Relaxed structures from a DFT study of these cases:
- an O vacancy with added Cl near the interface of amorphous Al2O3 on amorphous InGaZnO4
- an O vacancy near the interface of amorphous Al2O3 on amorphous InGaZnO4

They can include metastable forms and reference structures, such as a clean host or a free molecule. Learned potentials proposed many of the starting structures, and made any amorphous part.

A periodic cell (Al52ClGa20In20O157Zn20, charge +1), relaxed in r2SCAN:
270
Lattice="11 0 0 0 11 0 0 0 25.6374" pbc="T T T"
O 7.575 9.485 0.225
O 0.28 9.918 0.246
Ga 8.292 3.759 0.325
In 2.569 3.947 0.506
O 5.697 7.182 0.648
Zn 6.957 0.259 0.684
Zn 3.555 0.536 0.688
Ga 5.688 5.299 1.083
O 8.965 5.332 1.105
In 3.574 7.51 1.077
O 1.391 7.721 1.14
In 9.412 9.088 1.053
O 5.853 3.23 1.178
In 10.948 6.145 1.186
O 3.835 5.385 1.322
O 3.091 2.199 1.646
O 9.085 2.659 1.604
Zn 10.986 2.892 1.647
O 3.346 9.808 1.596
O 0.417 0.971 1.748
Zn 1.469 9.643 1.846
O 0.931 4.465 2.186
O 5.827 0.28 2.351
O 8.794 10.608 2.449
O 9.64 7.547 2.539
Ga 5.793 2.114 2.571
O 6.387 5.551 2.868
Zn 8.444 5.818 2.963
Ga 10.368 0.3 3.083
O 4.292 7.692 3.086
Ga 2.84 2.013 3.438
Zn 8.85 2.875 3.503
O 0.397 9.726 3.498
In 4.272 9.869 3.491
O 1.035 6.704 3.708
O 7.158 2.091 3.817
O 4.591 2.677 3.889
Zn 4.977 4.687 3.97
Ga 1.328 4.861 3.978
Ga 10.73 7.982 3.974
In 7.372 10.909 4.103
O 2.909 0.351 4.167
O 9.361 4.542 4.256
Zn 2.859 7.109 4.251
In 6.024 7.31 4.288
O 1.632 2.994 4.364
O 10.101 1.46 4.483
O 6.024 9.375 4.465
O 3.197 5.182 4.566
O 7.929 6.879 4.978
Zn 1.599 10.181 5.035
O 2.944 8.816 5.124
Ga 5.717 2.41 5.49
O 6.164 4.221 5.53
O 8.758 10.04 5.453
Zn 0.12 2.935 5.653
O 10.657 8.122 5.779
O 6.587 0.874 5.912
O 0.844 4.887 5.904
In 8.266 4.975 5.948
O 5.063 6.805 6.125
In 2.791 4.031 6.375
In 9.761 0.52 6.46
O 4.142 2.313 6.577
In 8.659 8.216 6.564
Zn 0.279 6.515 6.725
O 0.816 10.733 6.728
In 3.855 8.255 6.924
O 9.732 2.598 7.027
Zn 2.743 0.909 7.077
O 1.502 2.498 7.166
O 4.139 10.366 7.292
Zn 5.642 5.358 7.358
O 9.394 6.288 7.37
O 1.729 7.656 7.608
In 6.344 10.776 7.61
O 7.43 4.408 7.784
O 7.031 8.777 7.767
Ga 0.799 9.27 7.88
O 3.988 4.489 8.036
O 8.422 0.385 8.118
In 8.09 2.531 8.48
Ga 4.403 2.687 8.534
O 6.073 1.849 8.58
O 10.109 9.033 8.63
In 0.252 3.019 8.775
Zn 8.549 5.491 9.001
O 4.174 8.287 9.034
O 3.328 1.139 9.11
Ga 3.859 10.187 9.192
O 5.923 6.069 9.261
O 1.941 9.742 9.335
O 10.939 1.117 9.586
O 9.447 3.79 9.624
Zn 2.235 7.578 9.571
In 6.295 8.1 9.611
O 5.691 10.328 9.787
O 1.69 3.868 10
In 9.356 10.889 9.951
Zn 1.644 0.493 10.113
Ga 9.977 7.876 10.133
O 8.31 7.033 10.206
Ga 4.673 5.249 10.312
Zn 6.139 1.2 10.429
O 4.547 3.383 10.368
O 0.478 6.901 10.381
O 8.074 1.484 10.562
O 3.184 6.375 10.754
Ga 2.884 2.974 11.163
O 9.714 9.345 11.293
In 1.225 5.304 11.586
O 2.193 1.372 11.704
In 9.232 2.831 11.662
O 3.409 9.339 11.806
Zn 7.521 6.207 11.898
O 5.911 8.407 11.923
O 5.417 5.883 12.008
Ga 4.207 7.47 11.955
O 5.248 1.143 12.099
O 10.95 3.7 12.258
Zn 5.098 10.245 12.256
O 8.094 4.468 12.37
O 2.849 4.188 12.522
O 10.135 1.069 12.757
Ga 0.957 1.271 13.044
Ga 9.786 8.923 13.087
O 8.343 7.659 13.204
Ga 2.32 9.149 13.312
Ga 6.016 2.101 13.378
Zn 4.332 4.887 13.437
O 0.56 8.303 13.379
O 3.26 7.364 13.508
O 0.664 5.597 13.659
Ga 6.71 8.308 13.713
O 7.79 2.153 13.78
O 1.554 10.766 13.932
O 5.872 3.801 13.974
Al 0.045 4.003 14.039
O 6.373 10.087 13.99
Al 7.757 4.05 14.052
O 0.961 2.521 14.355
Al 0.666 7.015 14.598
O 9.48 9.923 14.587
In 9.361 1.066 14.767
O 9.423 3.829 14.83
O 7.439 5.564 15.036
O 3.139 9.25 15.112
Cl 4.794 1.231 15.192
O 5.743 7.581 15.217
O 4.102 5.688 15.341
Al 3.639 7.515 15.323
O 10.214 7.241 15.555
Al 6.367 10.686 15.614
O 1.954 6.831 15.748
Al 1.953 10.44 15.677
Al 5.809 5.746 15.826
O 2.961 3.462 15.864
Al 8.67 6.479 15.991
Al 9.846 8.964 16.046
Al 1.325 2.526 16.116
O 0.599 4.292 16.123
Al 2.331 5.108 16.084
O 7.844 0.346 16.218
O 2.175 1.011 16.364
O 8.196 8.23 16.353
O 0.469 9.661 16.386
O 10.493 1.894 16.468
Al 4.407 3.052 16.673
Al 9.795 3.602 16.672
O 5.724 4.164 16.804
O 5.58 9.689 16.796
Al 6.546 8.169 16.989
O 8.026 2.837 17.231
O 8.921 5.174 17.181
O 3.964 7.657 17.297
O 6.638 6.38 17.399
Al 7.285 4.379 17.632
O 2.74 10.167 17.699
Al 7.864 1.183 17.791
Al 4.202 9.305 17.849
O 2.511 5.223 17.858
O 4.234 2.022 18.025
O 1.498 2.6 18.093
Al 0.978 9.584 18.106
Al 2.574 1.048 18.199
Al 2.742 6.884 18.361
O 10.271 3.521 18.516
O 6.439 0.541 18.636
O 1.377 7.95 18.58
O 10.189 9.102 18.59
Al 10.851 1.811 18.694
Al 1.138 4.321 18.665
O 6.772 8.494 18.747
O 0.863 0.221 18.843
O 9.296 0.824 18.764
O 0.107 5.755 18.898
Al 7.216 6.783 19.201
Al 9.454 5.05 19.256
Al 10.694 7.444 19.303
O 7.476 4.75 19.35
O 8.947 6.836 19.374
Al 5.097 1.507 19.527
O 4.554 9.334 19.633
Al 9.463 10.312 19.674
Al 6.371 9.967 19.817
O 3.319 0.86 19.918
O 3.467 6.735 19.967
O 1.871 4.255 20.36
O 5.947 6.38 20.374
O 0.432 1.927 20.474
O 5.996 2.796 20.473
O 7.978 10.203 20.53
Al 0.966 0.205 20.744
Al 6.15 4.615 20.816
Al 4.85 7.758 20.765
O 2.038 9.748 20.848
O 5.561 0.344 20.898
O 9.784 4.701 20.973
O 0.107 7.471 21.027
Al 3.738 10.43 20.98
Al 2.952 5.476 21.084
O 10.43 10.388 21.102
Al 1.296 3.009 21.5
O 6.208 8.775 21.464
O 4.377 4.561 21.642
Al 6.606 1.651 21.844
Al 1.652 8.179 21.793
Al 0.066 5.783 21.85
O 3.619 8.292 22.008
O 1.841 6.298 22.181
Al 7.588 9.62 22.157
O 8.268 2.342 22.268
O 7.188 4.857 22.316
Al 8.869 4.199 22.416
O 1.002 0.472 22.549
O 2.694 2.456 22.506
O 0.462 3.999 22.664
O 3.862 10.933 22.777
Al 4.142 3.367 22.932
Al 10.601 10.249 22.893
O 6.98 0.103 23.023
O 9.058 9.082 23.005
O 5.609 2.397 23.139
O 9.783 5.942 23.112
Al 2.47 0.86 23.324
O 0.761 8.866 23.288
O 5.02 6.45 23.568
Al 4.143 7.922 23.639
Al 6.571 5.768 23.718
Al 9.274 7.466 23.78
Al 5.344 10.835 23.762
Al 8.715 1.734 23.891
O 10.002 0.537 24.203
O 9.319 3.548 24.217
O 7.574 7.172 24.2
O 5.359 9.128 24.259
Al 0.102 3.949 24.354
O 4.058 3.482 24.695
O 2.826 8.049 24.767
O 2.151 0.538 24.982
Al 5.714 2.65 25.031
Al 1.043 8.397 25.024
O 6.689 4.613 25.1
O 5.199 0.818 25.244
O 7.504 1.959 25.188
O 0.995 5.165 25.232
O 10.266 7.667 25.241
Al 6.558 8.229 25.212
O 0.593 2.584 25.354
Al 0.448 0.75 25.517

A periodic cell (Al52ClGa20In20O157Zn20, charge +1), relaxed in r2SCAN:
270
Lattice="11 0 0 0 11 0 0 0 25.6374" pbc="T T T"
O 0.297 9.937 0.248
Ga 8.29 3.756 0.335
O 7.601 9.505 0.256
In 2.578 3.973 0.499
Zn 6.918 0.275 0.637
O 5.72 7.183 0.644
Zn 3.58 0.548 0.697
Ga 5.706 5.311 1.111
O 8.982 5.333 1.088
In 3.6 7.527 1.078
O 1.413 7.729 1.128
In 9.436 9.107 1.106
O 5.894 3.256 1.194
In 10.963 6.159 1.17
O 3.85 5.406 1.324
O 3.11 2.226 1.616
O 9.071 2.663 1.635
O 3.38 9.787 1.56
Zn 10.97 2.902 1.657
O 0.422 0.986 1.77
Zn 1.507 9.649 1.839
O 0.936 4.474 2.168
O 5.777 0.294 2.26
Ga 5.842 2.097 2.568
O 9.686 7.528 2.56
O 8.865 10.551 2.591
O 6.433 5.566 2.895
Zn 8.485 5.787 2.955
O 4.385 7.713 3.087
Ga 10.44 0.306 3.156
Ga 2.903 2.014 3.407
In 4.394 9.891 3.424
Zn 8.855 2.829 3.546
O 0.465 9.715 3.505
O 1.118 6.719 3.692
O 7.176 1.996 3.849
O 4.644 2.675 3.882
Ga 1.389 4.87 3.937
Zn 5.06 4.677 4.028
Ga 10.796 7.969 3.987
O 2.985 0.332 4.082
Zn 2.938 7.128 4.24
O 1.693 2.989 4.335
O 9.334 4.52 4.264
In 6.106 7.329 4.329
In 7.538 10.896 4.295
O 6.131 9.399 4.438
O 3.254 5.194 4.536
O 10.11 1.439 4.561
Zn 1.709 10.177 4.99
O 7.996 6.923 5.066
O 3.055 8.819 5.136
Ga 5.754 2.344 5.5
Zn 0.091 2.912 5.59
O 6.219 4.151 5.567
O 8.856 10.084 5.733
O 0.844 4.846 5.823
O 10.758 8.108 5.793
O 6.655 0.857 6.032
In 8.268 4.99 5.97
O 5.177 6.781 6.183
In 2.797 3.961 6.267
O 4.131 2.237 6.519
Zn 0.349 6.462 6.688
In 8.776 8.208 6.712
O 0.963 10.7 6.705
In 9.896 0.507 6.803
In 3.946 8.24 6.928
Zn 2.741 0.869 7.076
O 1.473 2.488 7.111
O 9.697 2.632 7.065
O 4.222 10.354 7.348
O 9.489 6.227 7.373
Zn 5.627 5.339 7.487
O 1.838 7.547 7.58
O 7.449 4.492 7.843
Ga 0.891 9.158 7.763
In 6.408 10.78 7.772
O 3.931 4.45 7.941
O 7.09 8.751 7.932
O 8.412 0.411 8.371
In 8.036 2.587 8.508
Ga 4.378 2.7 8.452
O 10.211 8.902 8.488
O 6.04 1.88 8.586
In 0.238 3.04 8.701
Zn 8.639 5.537 9.026
O 4.215 8.228 9.04
O 3.275 1.218 9.099
O 10.906 1.008 9.207
Ga 3.855 10.137 9.204
O 1.975 9.707 9.253
O 5.935 5.921 9.468
Zn 2.315 7.488 9.547
O 9.501 3.826 9.664
In 6.296 7.948 9.666
Zn 1.561 0.469 9.933
O 5.577 10.434 9.936
Ga 10.136 7.998 10.11
O 1.534 3.7 10.164
In 9.341 0.258 10.326
O 8.582 6.987 10.325
O 4.576 3.339 10.354
Zn 5.979 1.463 10.529
O 0.611 7.014 10.544
O 7.926 1.777 10.637
Ga 4.807 5.165 10.681
O 3.154 6.234 10.787
Ga 2.937 2.783 11.073
O 9.784 9.484 11.292
O 2.162 1.191 11.6
In 9.13 3.153 11.688
In 1.341 5.241 11.658
O 5.734 8.21 11.709
O 3.278 9.243 11.707
Zn 5.018 10.219 11.964
Zn 8.723 6.14 12.147
Ga 4.004 7.36 12.072
O 5.077 1.157 12.178
O 10.229 1.327 12.293
O 7.756 4.542 12.413
O 5.061 5.805 12.422
O 2.788 3.874 12.524
O 10.411 4.702 12.479
Ga 1.019 1.326 12.979
Ga 9.678 9.106 13.11
Ga 2.064 9.185 13.081
O 8.354 7.797 13.177
Ga 6.57 8.12 13.377
O 0.35 8.311 13.427
Ga 5.92 1.787 13.631
O 7.733 2.079 13.626
O 2.879 7.532 13.56
Zn 4.171 4.54 13.677
O 6.12 9.918 13.696
O 1.532 10.759 13.922
O 1.291 5.395 14.047
Al 7.438 4.055 14.086
O 5.728 3.531 14.181
O 0.562 2.56 14.256
Al 10.726 4.468 14.314
In 9.505 1.458 14.488
Al 0.59 6.968 14.549
O 9.512 10.329 14.468
O 9.149 3.695 14.88
O 10.035 6.209 14.88
O 5.443 7.759 14.897
O 7.187 5.643 15.026
Al 5.158 9.7 15.143
O 3.377 9.401 15.182
Al 3.433 7.525 15.322
O 3.968 5.763 15.358
Cl 5.044 0.981 15.508
Al 1.998 10.47 15.707
O 2.818 3.513 15.771
Al 2.096 5.165 15.754
Al 8.59 6.392 15.919
O 1.739 7.002 15.893
Al 1.205 2.544 16.05
Al 5.705 6.147 15.993
O 0.388 4.245 16.16
O 8.737 8.172 16.221
Al 9.671 9.71 16.153
O 2.124 1.067 16.313
O 0.453 9.745 16.384
O 10.393 1.835 16.462
Al 9.623 3.49 16.729
O 5.661 9.533 16.822
O 8.236 10.508 16.884
Al 3.935 3.786 17.127
O 5.543 4.59 17.09
O 8.714 5.051 17.147
O 7.854 2.629 17.189
O 3.89 7.604 17.233
Al 7.297 8.868 17.167
O 6.796 6.954 17.259
O 2.794 10.17 17.638
Al 7.164 4.177 17.677
O 2.586 5.096 17.72
Al 7.86 0.976 17.844
Al 4.253 9.218 17.857
Al 2.575 1.113 18.148
O 4.134 2.345 18.093
O 1.42 2.619 18.051
Al 0.982 9.605 18.126
Al 2.686 6.83 18.28
O 10.169 3.491 18.528
Al 1.08 4.307 18.61
O 1.376 7.952 18.552
O 6.353 0.554 18.665
O 10.232 9.169 18.7
O 0.907 0.256 18.832
Al 10.827 1.81 18.762
O 0.099 5.755 18.77
O 9.287 0.88 18.909
O 7.17 8.783 18.921
Al 7.248 6.953 19.073
Al 9.402 5.053 19.227
O 7.45 4.741 19.32
O 8.97 6.825 19.3
Al 10.697 7.458 19.265
Al 5.063 1.602 19.496
O 4.632 9.305 19.62
O 3.354 0.853 19.826
Al 9.418 10.331 19.776
O 3.456 6.721 19.882
Al 6.397 10.089 19.936
O 5.988 6.48 20.25
O 1.857 4.28 20.3
O 0.464 1.938 20.49
O 6 2.846 20.461
O 7.967 10.467 20.719
Al 0.979 0.206 20.752
Al 6.177 4.689 20.764
Al 4.869 7.787 20.756
O 2.074 9.764 20.827
O 5.508 0.418 20.935
O 9.79 4.739 20.947
Al 2.945 5.505 21.038
O 0.127 7.458 20.986
Al 3.761 10.476 20.958
O 10.464 10.378 21.141
Al 1.319 3.045 21.489
O 6.223 8.843 21.5
O 4.388 4.622 21.591
Al 6.61 1.7 21.84
Al 0.068 5.803 21.846
Al 1.661 8.188 21.778
O 3.628 8.267 21.988
O 1.849 6.302 22.161
O 8.273 2.384 22.264
O 7.2 4.923 22.278
Al 7.586 9.686 22.253
Al 8.871 4.228 22.399
O 2.727 2.494 22.477
O 1.032 0.489 22.554
O 0.467 4.019 22.651
O 3.847 10.934 22.775
Al 4.164 3.439 22.911
Al 10.623 10.273 22.923
O 9.069 9.112 23.043
O 6.96 0.161 23.091
O 5.631 2.483 23.126
O 9.791 5.972 23.103
Al 2.488 0.904 23.333
O 0.773 8.866 23.28
O 5.042 6.464 23.54
Al 4.161 7.93 23.631
Al 6.591 5.789 23.718
Al 9.287 7.488 23.798
Al 5.322 10.852 23.767
Al 8.718 1.762 23.885
O 10.013 0.567 24.204
O 9.323 3.575 24.208
O 7.587 7.194 24.211
Al 0.104 3.963 24.348
O 5.373 9.144 24.272
O 4.062 3.535 24.678
O 2.842 8.054 24.754
O 2.163 0.577 24.989
Al 5.723 2.707 25.018
Al 1.062 8.407 25.023
O 6.691 4.621 25.087
O 5.181 0.875 25.21
O 7.512 1.987 25.189
O 1.006 5.183 25.212
Al 6.58 8.251 25.232
O 10.278 7.689 25.257
O 0.582 2.605 25.363
Al 0.46 0.772 25.535

A periodic cell (Al52ClGa20In20O157Zn20, charge +1), relaxed in HSE06:
270
Lattice="11 0 0 0 11 0 0 0 25.6374" pbc="T T T"
O 0.27 9.928 0.235
Ga 8.289 3.754 0.317
O 7.592 9.493 0.255
In 2.588 3.978 0.495
Zn 6.871 0.256 0.596
O 5.702 7.193 0.616
Zn 3.586 0.552 0.688
Ga 5.695 5.324 1.096
O 8.993 5.329 1.057
In 10.964 6.147 1.142
In 3.593 7.539 1.061
O 1.405 7.718 1.104
In 9.42 9.093 1.101
O 5.884 3.261 1.184
O 3.842 5.422 1.298
O 3.357 9.777 1.547
O 3.084 2.235 1.612
O 9.061 2.688 1.637
Zn 10.967 2.897 1.629
O 0.398 0.973 1.749
Zn 1.485 9.646 1.816
O 5.678 0.316 2.173
O 0.921 4.476 2.169
Ga 5.826 2.089 2.547
O 9.691 7.515 2.54
O 8.867 10.513 2.617
O 6.42 5.592 2.881
Zn 8.474 5.762 2.913
Ga 10.433 0.298 3.144
O 4.388 7.728 3.072
Ga 2.906 2.01 3.404
In 4.386 9.902 3.388
O 0.464 9.71 3.495
Zn 8.829 2.809 3.551
O 1.133 6.719 3.687
O 7.156 1.936 3.823
O 4.648 2.667 3.873
Ga 1.401 4.869 3.929
Zn 5.071 4.671 4.025
Ga 10.802 7.958 3.96
O 2.98 0.325 4.069
Zn 2.952 7.124 4.227
O 1.705 2.989 4.336
O 9.267 4.518 4.261
In 6.097 7.36 4.322
In 7.566 10.884 4.333
O 6.136 9.425 4.367
O 10.108 1.438 4.545
O 3.261 5.185 4.536
Zn 1.707 10.155 4.982
O 7.957 6.956 5.098
O 3.062 8.812 5.135
Ga 5.754 2.332 5.492
Zn 0.102 2.901 5.596
O 6.226 4.135 5.554
O 0.852 4.846 5.809
O 10.731 8.097 5.758
O 8.851 10.092 5.782
In 8.238 5.027 5.958
O 6.677 0.868 6.052
O 5.173 6.801 6.171
In 2.799 3.954 6.258
O 4.14 2.236 6.513
Zn 0.352 6.474 6.664
In 8.784 8.205 6.722
O 0.965 10.694 6.71
In 9.905 0.494 6.831
In 3.941 8.248 6.919
Zn 2.751 0.877 7.068
O 1.484 2.502 7.12
O 9.728 2.59 7.09
O 4.261 10.35 7.325
O 9.489 6.233 7.356
Zn 5.624 5.345 7.482
O 1.836 7.569 7.581
O 7.465 4.488 7.831
Ga 0.908 9.177 7.798
In 6.441 10.789 7.785
O 3.94 4.434 7.918
O 7.118 8.768 7.963
O 8.433 0.422 8.402
In 8.055 2.592 8.512
Ga 4.389 2.695 8.452
O 10.232 8.896 8.504
O 6.06 1.895 8.602
In 0.255 3.013 8.716
Zn 8.672 5.533 9.012
O 4.218 8.246 9.019
O 3.291 1.203 9.073
Ga 3.879 10.161 9.166
O 10.935 1.002 9.263
O 2.006 9.723 9.265
O 5.925 5.939 9.456
Zn 2.325 7.507 9.553
O 9.518 3.812 9.66
In 6.268 7.96 9.657
O 5.58 10.439 9.93
Zn 1.603 0.475 9.971
Ga 10.143 8.005 10.131
O 1.523 3.723 10.171
O 4.552 3.356 10.346
O 8.621 6.961 10.337
In 9.357 0.267 10.353
Zn 6.01 1.463 10.537
O 0.626 7.035 10.566
O 7.959 1.785 10.656
Ga 4.8 5.181 10.669
O 3.163 6.255 10.789
Ga 2.924 2.836 11.093
O 9.781 9.49 11.313
O 2.178 1.239 11.627
In 9.166 3.163 11.69
In 1.336 5.269 11.66
O 5.742 8.213 11.702
O 3.281 9.233 11.759
Zn 5.009 10.225 11.966
Ga 4.01 7.364 12.086
O 5.118 1.156 12.184
Zn 8.71 6.138 12.161
O 10.242 1.342 12.322
O 7.788 4.517 12.439
O 5.077 5.814 12.404
O 2.79 3.939 12.524
O 10.435 4.697 12.495
Ga 1.031 1.324 13.007
Ga 9.687 9.103 13.134
Ga 2.083 9.169 13.139
O 8.352 7.805 13.184
Ga 6.571 8.131 13.374
O 0.357 8.309 13.467
O 2.887 7.504 13.581
Ga 5.93 1.775 13.654
O 7.737 2.066 13.688
Zn 4.199 4.561 13.675
O 6.104 9.912 13.704
O 1.542 10.758 13.942
Al 7.453 4.027 14.105
O 1.287 5.395 14.079
O 5.736 3.523 14.18
O 0.571 2.557 14.28
Al 10.731 4.468 14.334
In 9.519 1.458 14.507
O 9.517 10.331 14.487
Al 0.588 6.961 14.584
O 9.164 3.691 14.899
O 10.033 6.207 14.907
O 5.45 7.748 14.896
O 7.194 5.619 15.044
Al 5.15 9.68 15.147
O 3.367 9.385 15.182
Al 3.438 7.506 15.338
O 3.978 5.751 15.375
Cl 5.017 0.961 15.504
Al 2.001 10.467 15.733
O 2.816 3.51 15.789
Al 2.095 5.156 15.771
Al 8.583 6.387 15.94
O 1.747 6.992 15.919
Al 5.713 6.132 15.998
Al 1.204 2.545 16.069
O 0.391 4.242 16.186
O 8.732 8.172 16.23
Al 9.669 9.706 16.172
O 2.12 1.067 16.33
O 0.451 9.743 16.395
O 10.393 1.834 16.476
Al 9.628 3.487 16.743
O 5.659 9.524 16.822
O 8.236 10.5 16.906
Al 3.934 3.786 17.137
O 5.545 4.58 17.1
O 7.858 2.629 17.207
O 8.72 5.046 17.166
O 3.89 7.602 17.239
Al 7.294 8.86 17.175
O 6.807 6.939 17.256
O 2.79 10.163 17.631
Al 7.167 4.177 17.684
O 2.586 5.094 17.73
Al 7.864 0.975 17.856
Al 4.251 9.214 17.857
O 4.131 2.344 18.099
O 1.421 2.618 18.062
Al 0.982 9.604 18.134
Al 2.575 1.116 18.154
Al 2.678 6.829 18.277
O 10.176 3.493 18.539
Al 1.071 4.307 18.609
O 1.372 7.952 18.559
O 6.354 0.553 18.668
O 10.232 9.168 18.701
O 0.909 0.254 18.837
Al 10.832 1.81 18.765
O 0.097 5.758 18.774
O 9.294 0.883 18.914
O 7.143 8.763 18.922
Al 7.243 6.935 19.076
Al 9.403 5.059 19.222
O 7.44 4.759 19.321
O 8.969 6.828 19.294
Al 10.695 7.458 19.267
Al 5.063 1.598 19.494
O 4.623 9.308 19.619
O 3.36 0.844 19.819
Al 9.425 10.334 19.77
O 3.453 6.722 19.878
Al 6.391 10.085 19.934
O 1.851 4.284 20.3
O 5.982 6.482 20.258
O 0.471 1.934 20.491
O 5.995 2.852 20.453
O 7.968 10.451 20.7
Al 0.974 0.203 20.756
Al 6.168 4.693 20.769
Al 4.865 7.79 20.752
O 2.066 9.763 20.824
O 5.511 0.423 20.933
O 9.782 4.744 20.943
Al 3.754 10.469 20.949
Al 2.938 5.509 21.033
O 0.119 7.458 20.986
O 10.459 10.379 21.14
Al 1.317 3.048 21.485
O 6.212 8.857 21.495
O 4.376 4.622 21.591
Al 6.606 1.714 21.829
Al 0.062 5.801 21.837
Al 1.651 8.187 21.772
O 3.62 8.27 21.979
O 1.84 6.305 22.15
Al 7.583 9.69 22.238
O 8.265 2.392 22.253
O 7.193 4.925 22.279
Al 8.866 4.237 22.395
O 2.715 2.492 22.481
O 1.024 0.482 22.553
O 0.46 4.021 22.641
O 3.836 10.938 22.756
Al 4.155 3.435 22.905
Al 10.614 10.269 22.919
O 9.059 9.109 23.031
O 6.967 0.17 23.075
O 5.625 2.488 23.113
O 9.784 5.972 23.093
Al 2.478 0.898 23.329
O 0.761 8.861 23.273
O 5.047 6.487 23.524
Al 4.157 7.945 23.62
Al 6.584 5.795 23.712
Al 5.319 10.865 23.726
Al 9.284 7.489 23.785
Al 8.705 1.761 23.868
O 9.995 0.563 24.185
O 9.317 3.573 24.194
O 7.585 7.196 24.199
Al 0.099 3.945 24.335
O 5.372 9.161 24.252
O 4.06 3.54 24.668
O 2.838 8.061 24.743
O 2.153 0.568 24.983
Al 5.719 2.714 25.005
Al 1.052 8.406 25.012
O 6.684 4.632 25.085
O 5.169 0.883 25.166
O 7.505 1.996 25.176
O 1.009 5.146 25.212
O 10.27 7.685 25.245
Al 6.571 8.252 25.207
O 0.558 2.583 25.343
Al 0.447 0.761 25.517
